Relaxed surfaces of Sc8N7 (Fm-3m)

Miller indices refer to the conventional cell with roughly a = 9.0 Å. A slab's termination, or an adsorbate's site, needn't be the most stable one. Unless it was free, the lattice is the bulk crystal's, which may come from another functional.

A (100) slab (21 N and 24 Sc atoms), relaxed in r2SCAN with the first 15 atoms held:
45
Lattice="6.3705 0 0 0 6.3705 0 0 0 26.2125" pbc="T T F"
N 0 0 11.955
N 3.185 0 11.955
Sc 1.557 1.557 11.955
Sc 4.814 1.557 11.955
N 0 3.185 11.955
Sc 1.557 4.814 11.955
Sc 4.814 4.814 11.955
Sc 0 0 14.156
Sc 3.185 0 14.207
N 1.593 1.593 14.207
N 4.778 1.593 14.207
Sc 0 3.185 14.207
N 1.593 4.778 14.207
N 4.778 4.778 14.207
Sc 3.185 3.185 14.258
N 3.185 0 7.447
N 0 3.185 7.447
Sc 1.644 1.644 7.524
Sc 4.726 1.644 7.524
N 3.185 3.185 7.517
Sc 1.644 4.726 7.524
Sc 4.726 4.726 7.524
Sc 3.185 0 9.718
N 1.595 1.595 9.672
N 4.776 1.595 9.672
Sc 0 3.185 9.718
Sc 3.185 3.185 9.69
N 1.595 4.776 9.672
N 4.776 4.776 9.672
Sc 0 0 9.753
N 3.185 0 16.482
Sc 1.628 1.628 16.456
Sc 4.742 1.628 16.456
N 0 3.185 16.482
N 3.185 3.185 16.47
Sc 1.628 4.742 16.456
Sc 4.742 4.742 16.456
Sc 3.185 0 18.618
Sc 0 3.185 18.618
N 1.583 1.583 18.658
N 4.788 1.583 18.658
Sc 3.185 3.185 18.681
N 1.583 4.788 18.658
N 4.788 4.788 18.658
Sc 0 0 18.798
